Relaxed point defects in V9Fe3Ga4 (Pm)

Each is one defect in a periodic cell, named by the atoms that it adds and removes. Nearby atoms may have rearranged, and its site needn't be the most stable one. Unless it was free, the lattice is the bulk crystal's, which may come from another functional.

Cu in place of one V atom (CuFe12Ga16V35, net moment 7.4 μB), relaxed in r2SCAN:
64
Lattice="9.422 0 -0.0193 -0.0212 0 9.4353 -4.711 -9.3397 0.0097" pbc="T T T"
V -0.018 -9.329 0.008
V 2.391 -9.33 0.017
Ga -1.186 -7.003 0.033
Ga 3.566 -7.004 0.016
V -2.336 -4.666 0.026
V -0.019 -4.678 0.008
V 2.392 -4.677 0.016
V 4.701 -4.66 0.002
Ga -1.167 -2.336 0.014
Ga 3.544 -2.332 0.004
V 2.375 -0.001 0.016
V 9.412 -0.007 -0.008
Fe 1.189 -7.002 1.2
Fe 1.185 -2.325 1.193
Fe 5.896 -2.34 1.184
Fe -3.526 -7.002 1.261
Ga 1.198 -9.339 2.361
V -1.142 -8.183 2.397
V 3.554 -8.182 2.382
V -1.142 -5.822 2.396
V 3.553 -5.822 2.381
Ga 1.198 -4.665 2.361
Ga 5.909 -4.664 2.356
V -1.148 -3.517 2.382
V 3.561 -3.511 2.37
V 8.272 -1.153 2.36
V 3.563 -1.148 2.371
Ga 1.198 0 2.366
V 5.878 -7.002 3.543
V 5.874 -2.333 3.545
V 1.167 -7.002 3.56
V 1.163 -2.331 3.554
Fe -2.357 -9.334 4.729
Fe 2.357 -9.338 4.725
Ga -1.19 -7.001 4.739
Ga 3.51 -7.001 4.722
Fe -2.357 -4.668 4.73
V 0.025 -4.662 4.713
Fe 2.357 -4.665 4.725
V 4.733 -4.662 4.694
Ga 3.511 -2.329 4.724
Ga 8.222 -2.334 4.714
V 0.022 -0.002 4.704
V 4.736 -0.001 4.703
Fe -3.542 -7.004 5.857
Fe 1.165 -7.004 5.905
Fe 1.163 -2.345 5.897
Fe 5.874 -2.324 5.887
Ga -3.537 -9.323 7.073
Ga 1.176 -9.339 7.078
V -1.177 -8.176 7.078
V 3.506 -8.172 7.059
V -1.177 -5.83 7.08
V 3.504 -5.833 7.061
Ga 1.176 -4.669 7.078
Ga 5.885 -4.684 7.054
V -1.201 -3.525 7.069
V 3.524 -3.519 7.058
V 3.51 -1.142 7.061
V 8.235 -1.147 7.05
V 5.871 -2.344 8.25
Cu -3.548 -7.003 8.27
V 1.16 -7.003 8.292
V 1.16 -2.323 8.259

Cu in place of one Fe atom (CuFe11Ga16V36, net moment 5.4 μB), relaxed in r2SCAN:
64
Lattice="9.422 0 -0.0193 -0.0212 0 9.4353 -4.711 -9.3397 0.0097" pbc="T T T"
V 2.379 -9.334 -0.002
Ga -1.174 -7.005 0.011
Ga 3.539 -7.005 0.004
V -2.344 -4.658 0.004
V 2.379 -4.676 -0.002
Ga -1.172 -2.336 0.027
Ga 3.539 -2.334 0.018
V 2.367 -0.012 -0.006
Cu -3.527 -7.005 1.204
Fe 1.181 -7.005 1.18
Fe 1.182 -2.33 1.204
Fe 5.893 -2.339 1.195
Ga 5.906 -0.002 2.341
V -1.141 -8.182 2.401
V 3.548 -8.183 2.396
V -1.141 -5.828 2.401
V 3.548 -5.826 2.396
Ga 1.195 -4.668 2.35
Ga 5.906 -4.67 2.356
V -1.156 -3.523 2.397
V 3.564 -3.522 2.387
V 3.555 -1.147 2.387
V 8.275 -1.147 2.378
Ga 1.195 0.001 2.366
V 1.164 -7.005 3.542
V 5.873 -7.005 3.639
V 1.162 -2.341 3.56
V 5.873 -2.329 3.55
V -4.69 -9.338 4.713
Fe -2.356 -9.336 4.723
Ga -1.179 -7.005 4.741
Ga 3.493 -7.005 4.733
Fe -2.356 -4.674 4.723
V 0.025 -4.668 4.7
Fe 2.355 -4.666 4.709
V 4.732 -4.672 4.694
Ga 3.512 -2.335 4.732
Ga 8.223 -2.335 4.722
V 4.736 -0.002 4.691
Fe 7.066 -0.004 4.699
Fe 1.165 -7.005 5.892
Fe 5.865 -7.005 5.884
Fe 1.161 -2.343 5.898
Fe 5.872 -2.327 5.888
Ga 1.17 -9.337 7.066
V -1.204 -8.175 7.075
V 3.514 -8.175 7.068
V -1.204 -5.835 7.075
V 3.514 -5.834 7.068
Ga 1.17 -4.672 7.066
Ga 5.88 -4.651 7.051
V -1.197 -3.508 7.087
V 3.51 -3.506 7.077
V 3.514 -1.162 7.077
V 8.221 -1.164 7.068
Ga 1.169 -0.018 7.061
V 5.865 -7.005 8.167
V 1.156 -7.005 8.267
V 1.156 -2.338 8.275
V 5.867 -2.332 8.266
V -0.041 -9.333 9.428
V -0.041 -4.676 9.428
V 4.681 -4.656 9.412
V 9.392 -0.014 9.402

Cu in place of one Ga atom (CuFe12Ga15V36, net moment 3.7 μB), relaxed in r2SCAN:
64
Lattice="9.422 0 -0.0193 -0.0212 0 9.4353 -4.711 -9.3397 0.0097" pbc="T T T"
Ga 3.541 -7.005 0.016
V -2.334 -4.669 0.018
V 2.376 -4.669 0.012
V 4.694 -4.669 -0.008
Ga -1.172 -2.335 0.021
Ga 3.539 -2.335 0.012
V 2.377 -0.001 0.008
V 7.087 0 0.002
V 9.405 -0.001 -0.018
Fe -3.525 -7.005 1.214
Fe 1.178 -7.005 1.198
Fe 1.18 -2.339 1.198
Fe 5.891 -2.331 1.188
Ga 5.898 -4.667 2.348
Ga 1.188 -9.334 2.36
V -1.172 -8.174 2.369
V 3.555 -8.19 2.378
V -1.172 -5.836 2.369
V 3.555 -5.819 2.378
Ga 1.188 -4.676 2.36
V -1.158 -3.531 2.386
V 3.552 -3.521 2.377
V 3.553 -1.139 2.376
V 8.263 -1.149 2.367
Ga 1.187 -0.002 2.357
V 5.876 -2.33 3.543
V -3.504 -7.005 3.58
V 1.153 -7.005 3.568
V 1.165 -2.34 3.553
Fe -2.359 -9.325 4.726
V 0.008 -9.298 4.718
Cu -1.2 -7.005 4.741
Ga 3.525 -7.005 4.729
Fe -2.359 -4.684 4.726
V 0.008 -4.712 4.718
Fe 2.352 -4.665 4.719
V 4.736 -4.666 4.699
Ga -1.192 -2.347 4.734
Ga 3.519 -2.323 4.725
V 0.025 -0.003 4.709
Fe 7.063 -0.005 4.709
Fe -3.526 -7.005 5.917
Fe 1.163 -7.005 5.9
Fe 1.17 -2.335 5.899
Fe 5.881 -2.334 5.89
V -1.201 -8.164 7.053
V 3.515 -8.179 7.075
V -1.201 -5.845 7.053
V 3.515 -5.831 7.075
Ga 1.172 -4.669 7.071
Ga 5.882 -4.668 7.059
V -1.195 -3.514 7.077
V 3.514 -3.507 7.07
V 3.516 -1.155 7.068
V 8.225 -1.163 7.061
Ga 1.171 -0.002 7.069
Ga 5.883 -0.001 7.062
V 1.161 -7.005 8.26
V 5.862 -7.005 8.253
V 1.156 -2.337 8.266
V 5.867 -2.333 8.257
Ga -1.193 -7.005 9.434
V -0.039 -4.669 9.433
V 4.672 -0.001 9.424

Ti in place of one V atom (Fe12Ga16TiV35, net moment 4.5 μB), relaxed in r2SCAN:
64
Lattice="9.422 0 -0.0193 -0.0212 0 9.4353 -4.711 -9.3397 0.0097" pbc="T T T"
Ga -1.173 -7.005 0.02
Ga 3.538 -7 0.006
V -2.334 -4.671 0.019
V 2.377 -4.669 0.009
Ga -1.173 -2.34 0.016
Ga 3.538 -2.334 0.011
V 2.376 0 0.017
V 4.69 0 -0.008
V 7.085 0 0.005
V 9.399 0 -0.014
Fe -3.532 -7.001 1.199
Fe 1.178 -7.006 1.192
Fe 1.179 -2.339 1.19
Fe 5.889 -2.333 1.182
Ga 5.907 -4.662 2.346
V 8.251 -1.156 2.344
Ga 5.894 0 2.35
V -1.16 -8.186 2.386
V 3.54 -8.184 2.354
V -1.152 -5.82 2.383
V 3.561 -5.817 2.374
Ga 1.196 -4.678 2.355
V -1.15 -3.523 2.383
V 3.559 -3.52 2.373
V 3.551 -1.154 2.376
Ga 1.188 0 2.35
V 5.885 -6.985 3.542
V 5.873 -2.334 3.546
V 1.162 -7.006 3.555
V 1.174 -2.354 3.551
Ga -1.194 -7.001 4.737
Ga 3.505 -6.988 4.721
Fe -2.351 -4.671 4.724
V 0.026 -4.675 4.705
Fe 2.36 -4.668 4.714
V 4.737 -4.665 4.695
Ga 8.216 -2.352 4.711
Ga 3.517 -2.338 4.727
Ti 0.031 0 4.73
Fe 2.402 0 4.717
V 4.73 0 4.697
Fe 7.041 0 4.709
Fe -3.54 -6.992 5.907
Fe 1.164 -7.01 5.895
Fe 1.171 -2.348 5.897
Fe 5.875 -2.33 5.886
V -1.2 -8.173 7.082
V 3.5 -8.173 7.082
V -1.195 -5.83 7.082
V 3.518 -5.831 7.067
Ga 1.174 -4.675 7.068
Ga 5.885 -4.664 7.058
V -1.193 -3.509 7.077
V 3.516 -3.509 7.072
V 3.511 -1.166 7.072
V 8.211 -1.167 7.072
Ga 1.175 0 7.099
Ga 5.873 0 7.063
V 1.153 -7.005 8.273
V 5.867 -6.999 8.265
V 1.156 -2.34 8.274
V 5.863 -2.335 8.263
V -0.037 -4.673 9.433
V 4.674 -4.667 9.424

Ti in place of one Fe atom (Fe11Ga16TiV36, net moment 2.8 μB), relaxed in r2SCAN:
64
Lattice="9.422 0 -0.0193 -0.0212 0 9.4353 -4.711 -9.3397 0.0097" pbc="T T T"
Ga -1.173 -6.999 0.018
Ga 3.54 -7.004 0.004
V -2.339 -4.668 0.015
V 2.372 -4.671 0.005
Ga -1.171 -2.336 0.014
Ga 3.538 -2.341 0.009
V 2.382 0 0.019
V 4.698 0 -0.004
V 7.089 0 -0.002
V 9.407 0 -0.009
Fe -3.533 -6.997 1.196
Fe 1.185 -7.004 1.191
Fe 1.178 -2.343 1.186
Fe 5.896 -2.336 1.181
Ga 5.904 -4.661 2.343
Ga 5.897 0 2.349
V -1.155 -8.176 2.37
V 3.546 -8.185 2.367
V -1.155 -5.808 2.381
V 3.555 -5.823 2.368
Ga 1.193 -4.678 2.353
V -1.156 -3.517 2.377
V 3.556 -3.532 2.371
V 3.556 -1.164 2.361
V 8.257 -1.154 2.357
Ga 1.185 0 2.354
V 5.867 -6.98 3.547
V 5.881 -2.334 3.546
V 1.17 -7.006 3.556
V 1.156 -2.359 3.557
Ga -1.186 -6.975 4.735
Ga 3.517 -7 4.722
Fe -2.359 -4.656 4.72
V 0.026 -4.67 4.705
Fe 2.352 -4.684 4.71
V 4.737 -4.669 4.695
Ga 3.525 -2.364 4.725
Ga 8.228 -2.34 4.713
V 4.742 0 4.708
Fe 7.071 0 4.695
V 9.407 0 4.701
Ti 2.333 0 4.755
Fe 1.173 -7.001 5.899
Fe 5.865 -6.984 5.891
Fe 1.154 -2.356 5.901
Fe 5.884 -2.338 5.889
V -1.164 -8.181 7.102
V 3.508 -8.17 7.07
V -1.205 -5.818 7.076
V 3.509 -5.823 7.067
Ga 1.164 -4.672 7.064
Ga 5.875 -4.667 7.055
V -1.202 -3.516 7.077
V 3.506 -3.522 7.067
V 3.547 -1.159 7.092
V 8.219 -1.17 7.06
Ga 1.157 0 7.115
Ga 5.897 0 7.062
V 1.157 -7.002 8.273
V 5.869 -6.994 8.258
V 1.158 -2.346 8.268
V 5.868 -2.338 8.263
V -0.036 -4.673 9.434
V 4.675 -4.667 9.424

Ti in place of one Ga atom (Fe12Ga15TiV36, net moment 5.2 μB), relaxed in r2SCAN:
64
Lattice="9.422 0 -0.0193 -0.0212 0 9.4353 -4.711 -9.3397 0.0097" pbc="T T T"
V -4.707 -9.337 0.012
V -2.336 -9.337 0.017
V 0.009 -9.336 0
V 2.37 -9.337 0.002
Ga -1.164 -7.001 0.029
Ga 3.54 -7.001 0.013
V -2.335 -4.665 0.028
V -0.008 -4.67 0.007
V 2.376 -4.668 0.018
V 4.703 -4.663 -0.003
Ga -1.171 -2.332 0.024
Ga 3.548 -2.332 0.019
Fe -3.528 -7.009 1.209
Fe 1.188 -6.998 1.202
Fe 1.183 -2.329 1.2
Fe 5.899 -2.338 1.193
Ga 1.2 0.001 2.343
Ga 1.203 -9.338 2.361
V -1.142 -8.192 2.388
V 3.557 -8.185 2.378
V -1.148 -5.825 2.393
V 3.559 -5.819 2.382
Ga 1.197 -4.66 2.367
Ga 5.908 -4.678 2.357
V -1.153 -3.516 2.39
V 3.563 -3.51 2.381
V 3.57 -1.144 2.38
V 8.269 -1.15 2.371
V 5.874 -2.334 3.545
V -3.55 -7.021 3.57
V 1.162 -7.003 3.554
V 1.162 -2.317 3.56
V -4.7 -9.339 4.686
Fe -2.353 -9.338 4.688
V 0.018 -9.338 4.708
Ga -1.208 -7.009 4.741
Ga 3.513 -6.998 4.729
Fe -2.356 -4.668 4.724
V 0.021 -4.676 4.712
Fe 2.355 -4.668 4.716
V 4.733 -4.661 4.702
Ga 3.503 -2.328 4.731
Ga 8.224 -2.34 4.72
Fe 7.07 0.001 4.707
Fe 1.163 -7.003 5.894
Fe 5.881 -6.959 5.897
Fe 1.17 -2.374 5.907
Fe 5.874 -2.33 5.885
Ti -3.519 -9.336 7.051
Ga 1.18 -9.337 7.066
V -1.155 -8.178 7.093
V 3.497 -8.181 7.065
V -1.211 -5.822 7.085
V 3.526 -5.822 7.067
Ga 1.171 -4.691 7.078
Ga 5.882 -4.643 7.068
V -1.185 -3.513 7.078
V 3.501 -3.512 7.077
V 3.556 -1.157 7.082
V 8.207 -1.154 7.055
V -3.549 -7.002 8.276
V 1.159 -7.013 8.264
V 1.162 -2.332 8.268
V 5.871 -2.322 8.254

Mn in place of one V atom (Fe12Ga16MnV35, net moment 7.6 μB), relaxed in r2SCAN:
64
Lattice="9.422 0 -0.0193 -0.0212 0 9.4353 -4.711 -9.3397 0.0097" pbc="T T T"
Ga -1.171 -7.005 0.022
Ga 3.536 -7.001 0.003
V -2.335 -4.673 0.028
V -0.019 -4.676 0.014
V 2.376 -4.667 0.018
V 4.692 -4.664 0.005
Ga -1.175 -2.339 0.013
Ga 3.54 -2.334 0.012
V 2.373 0 -0.001
V 7.093 0 -0.009
Fe -3.536 -7.007 1.197
Fe 1.183 -6.998 1.19
Fe 1.175 -2.333 1.187
Fe 5.894 -2.342 1.18
Ga 1.196 0 2.347
Ga 5.886 0 2.336
V -1.153 -8.182 2.376
V 3.527 -8.203 2.363
V -1.144 -5.817 2.388
V 3.552 -5.831 2.372
Ga 1.197 -4.657 2.37
Ga 5.908 -4.683 2.361
V -1.159 -3.509 2.382
V 3.567 -3.522 2.378
V 3.558 -1.158 2.367
V 8.238 -1.137 2.353
V 5.874 -2.339 3.548
V -3.53 -7.028 3.597
V 1.163 -7 3.558
V 1.181 -2.312 3.588
Ga -1.183 -6.997 4.743
Ga 3.513 -7.019 4.725
Fe -2.351 -4.667 4.739
V 0.019 -4.669 4.722
Fe 2.36 -4.673 4.729
V 4.73 -4.67 4.713
Ga 3.528 -2.342 4.734
Ga 8.224 -2.321 4.715
Mn 0.007 0 4.677
Fe 2.413 0 4.701
V 4.712 0 4.69
Fe 7.027 0 4.692
Fe 1.168 -6.995 5.893
Fe 5.879 -6.989 5.889
Fe 1.168 -2.35 5.899
Fe 5.879 -2.345 5.883
Ga 1.174 0 7.022
Ga 5.883 0 7.049
V -1.195 -8.174 7.087
V 3.524 -8.175 7.062
V -1.2 -5.827 7.087
V 3.503 -5.84 7.064
Ga 1.164 -4.668 7.082
Ga 5.875 -4.672 7.072
V -1.207 -3.5 7.074
V 3.511 -3.512 7.077
V 3.516 -1.165 7.078
V 8.234 -1.164 7.053
V -3.553 -7.015 8.294
V 1.153 -7.007 8.272
V 1.158 -2.325 8.284
V 5.864 -2.333 8.262
V 4.671 0 9.419
V 9.385 0 9.403

Mn in place of one Fe atom (Fe11Ga16MnV36, net moment 4.5 μB), relaxed in r2SCAN:
64
Lattice="9.422 0 -0.0193 -0.0212 0 9.4353 -4.711 -9.3397 0.0097" pbc="T T T"
Ga -1.17 -7.001 0.019
Ga 3.54 -7.005 0.009
V -2.334 -4.667 0.017
V 2.377 -4.673 0.007
Ga -1.171 -2.334 0.019
Ga 3.541 -2.339 0.009
V 2.38 0 0.015
V 4.694 0 -0.008
V 7.087 0 0.004
V 9.406 0 -0.018
Fe -3.528 -7.004 1.201
Fe 1.182 -7.004 1.195
Fe 1.183 -2.336 1.192
Fe 5.893 -2.335 1.186
Ga 5.903 -4.669 2.346
V -1.156 -8.185 2.379
V 3.551 -8.186 2.372
V -1.157 -5.817 2.384
V 3.553 -5.82 2.375
Ga 1.192 -4.671 2.356
V -1.158 -3.519 2.384
V 3.554 -3.522 2.374
V 3.555 -1.155 2.37
V 8.262 -1.153 2.363
Ga 1.19 0 2.359
Ga 5.9 0 2.351
V 5.873 -7 3.543
V 5.875 -2.338 3.543
V 1.164 -7.001 3.553
V 1.162 -2.34 3.552
Ga -1.201 -7 4.733
Ga 3.512 -7.002 4.726
Fe -2.357 -4.667 4.724
V 0.022 -4.673 4.705
Fe 2.354 -4.673 4.714
V 4.733 -4.666 4.695
Ga 3.51 -2.34 4.723
Ga 8.223 -2.338 4.716
V 0.019 0 4.71
Mn 2.351 0 4.722
V 4.727 0 4.702
Fe 7.069 0 4.708
Fe -3.544 -7.007 5.908
Fe 1.164 -7.003 5.897
Fe 1.167 -2.333 5.898
Fe 5.875 -2.336 5.887
V -1.193 -8.176 7.088
V 3.513 -8.177 7.073
V -1.197 -5.829 7.08
V 3.512 -5.831 7.071
Ga 1.17 -4.669 7.066
Ga 5.881 -4.671 7.057
V -1.199 -3.508 7.081
V 3.514 -3.511 7.07
V 3.518 -1.163 7.078
V 8.224 -1.163 7.063
Ga 1.17 0 7.077
Ga 5.885 0 7.063
V 1.157 -7.003 8.269
V 5.869 -7.002 8.265
V 1.158 -2.337 8.274
V 5.868 -2.337 8.26
V -0.036 -4.668 9.433
V 4.675 -4.671 9.424

Mn in place of one Ga atom (Fe12Ga15MnV36, net moment 6.4 μB), relaxed in r2SCAN:
64
Lattice="9.422 0 -0.0193 -0.0212 0 9.4353 -4.711 -9.3397 0.0097" pbc="T T T"
V 2.375 -9.337 0.016
V 4.701 -9.339 -0.008
Ga 3.549 -7.004 0.024
V -2.321 -4.663 0.017
V 2.374 -4.67 0.016
V 4.702 -4.669 -0.007
Ga -1.168 -2.329 0.024
Ga 3.543 -2.339 0.014
V 2.39 -0.004 0.007
Fe -3.501 -7.002 1.207
Fe 1.169 -7.002 1.196
Fe 1.184 -2.336 1.197
Fe 5.895 -2.328 1.187
Ga 5.899 -4.665 2.346
Ga -3.523 -9.338 2.364
Ga 1.184 -9.329 2.36
V -1.185 -8.162 2.36
V 3.558 -8.181 2.381
V -1.188 -5.845 2.361
V 3.556 -5.824 2.379
Ga 1.184 -4.675 2.36
V -1.157 -3.518 2.397
V 3.555 -3.527 2.375
V 3.553 -1.147 2.384
V 8.264 -1.139 2.364
V 5.874 -2.329 3.544
V -3.494 -7.002 3.592
V 1.163 -7.003 3.589
V 1.163 -2.335 3.554
V -4.673 -9.32 4.72
V -0.005 -9.316 4.732
Fe 2.351 -9.311 4.719
Mn -1.181 -7.001 4.724
Ga 3.538 -7.002 4.736
Fe -2.344 -4.659 4.724
V -0.005 -4.687 4.734
Fe 2.35 -4.692 4.719
V 4.749 -4.683 4.701
Ga 3.517 -2.356 4.726
Ga 8.227 -2.307 4.716
Fe 2.368 -0.004 4.713
Fe -3.517 -7.004 5.901
Fe 1.171 -7.003 5.898
Fe 1.169 -2.329 5.896
Fe 5.879 -2.338 5.887
Ga -3.532 -9.336 7.081
V 3.523 -8.165 7.084
V -1.194 -8.149 7.054
V -1.193 -5.856 7.056
V 3.522 -5.841 7.085
Ga 1.179 -4.667 7.075
Ga 5.89 -4.67 7.062
V -1.188 -3.498 7.067
V 3.523 -3.511 7.076
V 3.523 -1.167 7.058
V 8.234 -1.155 7.067
Ga 5.889 0 7.065
V -3.549 -7.003 8.288
V 1.164 -7.003 8.276
V 1.161 -2.333 8.267
V 5.872 -2.333 8.258
Ga -1.186 -7.004 9.432
V -0.041 -4.662 9.431
V 4.669 -0.005 9.422

Pd in place of one V atom (Fe12Ga16PdV35, net moment 7.6 μB), relaxed in r2SCAN:
64
Lattice="9.422 0 -0.0193 -0.0212 0 9.4353 -4.711 -9.3397 0.0097" pbc="T T T"
V -0.019 -9.332 0.006
V 2.392 -9.332 0.014
Ga -1.16 -7.002 0.042
Ga 3.541 -7.002 0.026
V -2.335 -4.663 0.024
V -0.019 -4.673 0.006
V 2.393 -4.673 0.014
V 4.702 -4.657 0.003
Ga -1.167 -2.334 0.016
Ga 3.544 -2.331 0.006
V 2.376 -0.002 0.014
V 9.412 -0.008 -0.007
Fe 1.19 -7.002 1.203
Fe 1.186 -2.331 1.194
Fe 5.897 -2.335 1.185
Fe -3.528 -7.003 1.296
V -1.143 -8.185 2.399
V 3.552 -8.187 2.383
V -1.143 -5.82 2.399
V 3.552 -5.819 2.383
Ga 1.198 -4.667 2.36
Ga 5.909 -4.657 2.355
V -1.147 -3.515 2.383
V 3.56 -3.51 2.373
V 3.564 -1.151 2.373
V 8.271 -1.156 2.364
Ga 1.198 -0.009 2.364
Ga 5.908 0.001 2.351
V 5.875 -7.003 3.539
V 5.874 -2.333 3.547
V 1.164 -7.003 3.56
V 1.164 -2.333 3.556
Fe -2.355 -9.339 4.725
Ga -1.191 -7.003 4.741
Ga 3.501 -7.003 4.722
Fe -2.355 -4.668 4.725
V 0.024 -4.665 4.712
Fe 2.357 -4.665 4.724
V 4.731 -4.664 4.69
Ga 3.512 -2.33 4.725
Ga 8.223 -2.336 4.716
V 0.02 -0.003 4.7
V 4.735 -0.001 4.703
Fe 7.068 -0.001 4.714
Fe 5.871 -7.002 5.798
Fe 1.161 -7.002 5.903
Fe 1.162 -2.352 5.897
Fe 5.873 -2.313 5.887
Ga 5.888 -4.653 7.043
Ga 1.178 -9.335 7.077
V -1.171 -8.179 7.083
V 3.506 -8.176 7.061
V -1.172 -5.825 7.082
V 3.505 -5.828 7.06
Ga 1.177 -4.669 7.077
V -1.193 -3.524 7.071
V 3.52 -3.519 7.061
V 3.518 -1.141 7.061
V 8.231 -1.146 7.05
Ga 1.177 -0.012 7.053
Pd -3.544 -7.002 8.265
V 1.161 -7.002 8.284
V 1.16 -2.33 8.266
V 5.872 -2.335 8.256

Pd in place of one Fe atom (Fe11Ga16PdV36, net moment 5.4 μB), relaxed in r2SCAN:
64
Lattice="9.422 0 -0.0193 -0.0212 0 9.4353 -4.711 -9.3397 0.0097" pbc="T T T"
Ga 3.515 -7.005 -0.007
V -2.336 -4.653 0.005
V 2.381 -4.671 -0.003
Ga -1.172 -2.335 0.027
Ga 3.539 -2.335 0.017
V 2.375 -0.017 -0.005
V 7.092 0.001 -0.013
Pd -3.525 -7.005 1.203
Fe 1.181 -7.005 1.183
Fe 1.181 -2.336 1.2
Fe 5.892 -2.334 1.19
Ga 1.197 -9.338 2.35
Ga 1.197 -4.671 2.35
V -1.135 -8.188 2.396
V 3.544 -8.189 2.392
V -1.135 -5.821 2.396
V 3.544 -5.821 2.392
Ga 5.909 -4.642 2.372
V -1.148 -3.523 2.395
V 3.559 -3.525 2.387
V 3.563 -1.147 2.385
V 8.27 -1.145 2.378
Ga 1.198 -0.027 2.382
V 1.164 -7.005 3.547
V 1.163 -2.35 3.563
V 5.874 -2.32 3.554
V 5.873 -7.005 3.66
V -4.692 -9.339 4.72
Fe -2.358 -9.337 4.731
Ga -1.177 -7.005 4.736
Ga 3.492 -7.005 4.73
Fe -2.358 -4.673 4.731
V 0.024 -4.668 4.7
Fe 2.354 -4.666 4.71
V 4.73 -4.671 4.701
Ga 3.513 -2.334 4.73
Ga 8.224 -2.336 4.721
V 4.735 -0.002 4.69
Fe 7.065 -0.004 4.7
Fe 1.164 -7.005 5.891
Fe 5.866 -7.005 5.886
Fe 1.162 -2.341 5.898
Fe 5.873 -2.329 5.888
Ga 1.167 -9.337 7.065
V -1.207 -8.177 7.069
V 3.514 -8.178 7.064
V -1.207 -5.832 7.069
V 3.514 -5.831 7.064
Ga 1.167 -4.673 7.065
Ga 5.878 -4.648 7.057
V -1.198 -3.506 7.086
V 3.506 -3.505 7.075
V 3.513 -1.164 7.076
V 8.217 -1.165 7.065
Ga 1.167 -0.022 7.067
V 5.866 -7.005 8.151
V 1.156 -7.005 8.256
V 1.156 -2.343 8.274
V 5.867 -2.327 8.264
Ga -1.172 -7.005 9.433
V -0.041 -4.671 9.429
V 4.676 -4.654 9.418
V 4.67 0.001 9.42
V 9.387 -0.016 9.408

Pd in place of one Ga atom (Fe12Ga15PdV36, net moment 6.6 μB), relaxed in r2SCAN:
64
Lattice="9.422 0 -0.0193 -0.0212 0 9.4353 -4.711 -9.3397 0.0097" pbc="T T T"
V -0.013 -9.329 0.019
V 2.385 -9.329 0.017
V 4.711 -9.328 0.004
Ga -1.163 -6.991 0.024
Ga 3.539 -6.99 0.002
V -2.332 -4.656 0.017
V -0.013 -4.665 -0.001
V 2.379 -4.664 0.003
V 4.698 -4.655 -0.008
Ga -1.173 -2.325 0.018
Ga 3.546 -2.325 0.012
Fe 1.188 -7.011 1.186
Fe 5.892 -6.933 1.157
Fe 1.181 -2.413 1.174
Fe 5.896 -2.338 1.175
Pd 1.213 0 2.335
V -1.14 -8.186 2.383
V 3.516 -8.186 2.353
V -1.156 -5.833 2.4
V 3.582 -5.842 2.384
Ga 1.203 -4.7 2.366
Ga 5.913 -4.653 2.359
V -1.13 -3.501 2.38
V 3.545 -3.506 2.371
V 3.579 -1.153 2.392
V 8.231 -1.149 2.372
Ga 5.897 -0.007 2.354
V 1.177 -2.335 3.546
V -3.524 -7.012 3.554
V 1.168 -7.006 3.568
V 5.88 -2.339 3.555
Ga -1.185 -7.01 4.744
Ga 3.52 -7.011 4.727
Fe -2.343 -4.677 4.732
V 0.025 -4.677 4.708
Fe 2.368 -4.678 4.722
V 4.735 -4.674 4.701
Ga -1.194 -2.347 4.737
Ga 3.52 -2.348 4.731
V 0.029 -0.011 4.726
V 4.728 -0.008 4.7
Fe 7.073 -0.005 4.707
Fe 2.37 -0.006 4.768
Fe -3.538 -6.997 5.887
Fe 1.171 -6.994 5.893
Fe 1.168 -2.315 5.882
Fe 5.878 -2.323 5.883
Ga -3.544 -9.329 7.09
Ga 1.166 -9.33 7.075
V -1.194 -8.171 7.094
V 3.503 -8.175 7.078
V -1.199 -5.829 7.079
V 3.508 -5.832 7.062
Ga 1.169 -4.654 7.069
Ga 5.88 -4.667 7.062
V -1.201 -3.5 7.081
V 3.514 -3.503 7.075
V 3.513 -1.159 7.073
V 8.214 -1.158 7.061
V -3.548 -7.005 8.293
V 1.159 -6.997 8.272
V 1.161 -2.323 8.28
V 5.87 -2.332 8.262
V -2.352 -9.326 9.434

Rh in place of one V atom (Fe12Ga16RhV35, net moment 7.3 μB), relaxed in r2SCAN:
64
Lattice="9.422 0 -0.0193 -0.0212 0 9.4353 -4.711 -9.3397 0.0097" pbc="T T T"
V -2.346 -9.331 0.017
V -0.024 -9.335 0.004
V 2.389 -9.334 0.009
V 4.704 -9.336 -0.003
Ga -1.173 -7.005 0.037
Ga 3.544 -7.005 0.019
V -2.346 -4.678 0.017
V -0.024 -4.674 0.004
V 2.389 -4.675 0.009
V 4.704 -4.674 -0.003
Ga -1.172 -2.336 0.016
Ga 3.539 -2.334 0.006
Fe 1.185 -7.005 1.2
Fe 1.181 -2.334 1.193
Fe 5.892 -2.336 1.184
Fe -3.532 -7.005 1.267
Ga 5.906 -0.002 2.348
V -1.147 -8.188 2.397
V 3.55 -8.191 2.381
V -1.147 -5.821 2.397
V 3.55 -5.819 2.381
Ga 1.195 -4.668 2.357
Ga 5.907 -4.661 2.352
V -1.15 -3.515 2.383
V 3.557 -3.512 2.375
V 3.561 -1.155 2.373
V 8.268 -1.157 2.365
Ga 1.196 -0.009 2.361
V 5.871 -7.005 3.534
V 5.873 -2.335 3.545
V 1.157 -7.005 3.558
V 1.162 -2.334 3.555
Ga -1.201 -7.005 4.74
Ga 3.497 -7.005 4.719
Fe -2.356 -4.664 4.724
V 0.02 -4.669 4.709
Fe 2.354 -4.669 4.721
V 4.729 -4.668 4.689
Ga 3.51 -2.335 4.726
Ga 8.221 -2.335 4.716
V 0.018 -0.002 4.698
Fe 2.355 -0.006 4.714
V 4.731 -0.001 4.699
Fe 7.065 -0.001 4.711
Fe 5.859 -7.005 5.821
Fe 1.156 -7.005 5.901
Fe 1.161 -2.35 5.898
Fe 5.872 -2.319 5.888
Ga 5.883 -4.662 7.049
Ga 1.172 -9.334 7.074
V -1.191 -8.175 7.089
V 3.515 -8.171 7.065
V -1.191 -5.834 7.089
V 3.515 -5.838 7.065
Ga 1.172 -4.675 7.074
V -1.199 -3.524 7.072
V 3.513 -3.522 7.063
V 3.512 -1.145 7.062
V 8.224 -1.148 7.053
Ga 1.172 -0.007 7.058
Rh -3.547 -7.005 8.26
V 1.156 -7.005 8.282
V 1.157 -2.335 8.265
V 5.868 -2.335 8.256
